Relaxed surfaces of Lu3TbBr6 (P2/m)

Miller indices refer to the conventional cell with roughly a = 16.4 Å, b = 3.8 Å, c = 10.6 Å, beta = 120.5°. A slab's termination, or an adsorbate's site, needn't be the most stable one. Unless it was free, the lattice is the bulk crystal's, which may come from another functional.

A (211) slab (48 Br, 24 Lu and 8 Tb atoms), relaxed in r2SCAN+rVV10 with the first 32 atoms held:
80
Lattice="11.2926 0 0 5.8604 17.342 0 0 0 27.5088" pbc="T T F"
Br 12.053 5.421 11.39
Tb 14.52 11.373 11.734
Br 12.118 12.888 11.753
Lu 11.024 10.261 11.888
Br 6.925 6.006 12.026
Br 12.369 16.689 12.077
Br 7.946 2.578 12.516
Br 8.438 9.291 12.536
Lu 9.783 15.704 12.715
Br 8.703 13.092 12.866
Lu 6.346 14.616 12.911
Lu 5.265 1.646 13.15
Br 2.908 3.17 13.195
Lu 1.827 0.558 13.346
Br 3.173 6.971 13.525
Br 14.958 13.683 13.545
Br 4.685 10.255 14.035
Br 16.395 16.915 13.984
Lu 11.879 6 14.173
Br 10.786 3.374 14.308
Tb 8.383 4.889 14.327
Tb 13.253 9.326 14.651
Br 10.851 10.841 14.671
Lu 9.757 8.214 14.805
Br 5.658 3.959 14.944
Br 11.102 14.642 14.995
Br 6.679 0.531 15.434
Br 7.171 7.244 15.453
Lu 8.517 13.657 15.633
Br 7.436 11.045 15.783
Lu 5.079 12.569 15.828
Br 1.641 1.123 16.113
Br 5.266 11.394 7.179
Br 6.831 15.042 7.895
Br 13.414 14.778 8.06
Br 13.305 7.512 8.29
Lu 14.452 10.158 8.35
Br 7.101 1.655 8.557
Tb 11.078 9.159 8.649
Br 8.519 8.075 8.828
Tb 15.828 13.527 8.926
Lu 12.436 12.412 9.055
Br 4.349 4.743 9.328
Br 9.776 11.477 9.543
Br 9.112 4.564 9.57
Lu 5.161 0.292 9.835
Br 9.914 15.075 9.849
Lu 7.587 16.631 10.078
Lu 6.643 3.691 10.408
Lu 3.176 2.554 10.508
Br 4.453 8.984 10.547
Br 16.089 15.792 10.71
Br 11.825 1.647 10.951
Br 5.98 12.319 11.029
Tb 9.633 6.936 11.323
Lu 13.148 8.069 11.262
Lu 9.888 16.974 16.139
Lu 6.429 15.856 16.237
Br 13.642 11.721 16.498
Br 1.852 4.901 16.555
Br 3.574 8.162 16.911
Lu 10.486 4.011 17.015
Br 15.134 14.965 16.952
Tb 7.035 2.879 17.146
Tb 11.987 7.325 17.504
Lu 8.486 6.27 17.71
Br 9.558 8.847 17.721
Br 4.454 1.945 17.866
Br 9.794 12.466 17.985
Br 9.418 1.735 18.13
Lu 3.726 10.469 18.509
Lu 7.121 11.54 18.452
Br 10.894 15.892 18.668
Lu 8.462 14.724 18.763
Br 6.422 5.032 18.922
Lu 5.166 13.846 19.133
Br 6.384 16.437 19.208
Br 12.755 9.211 19.587
Br 5.976 9.4 19.711
Br 14.481 12.498 20.369
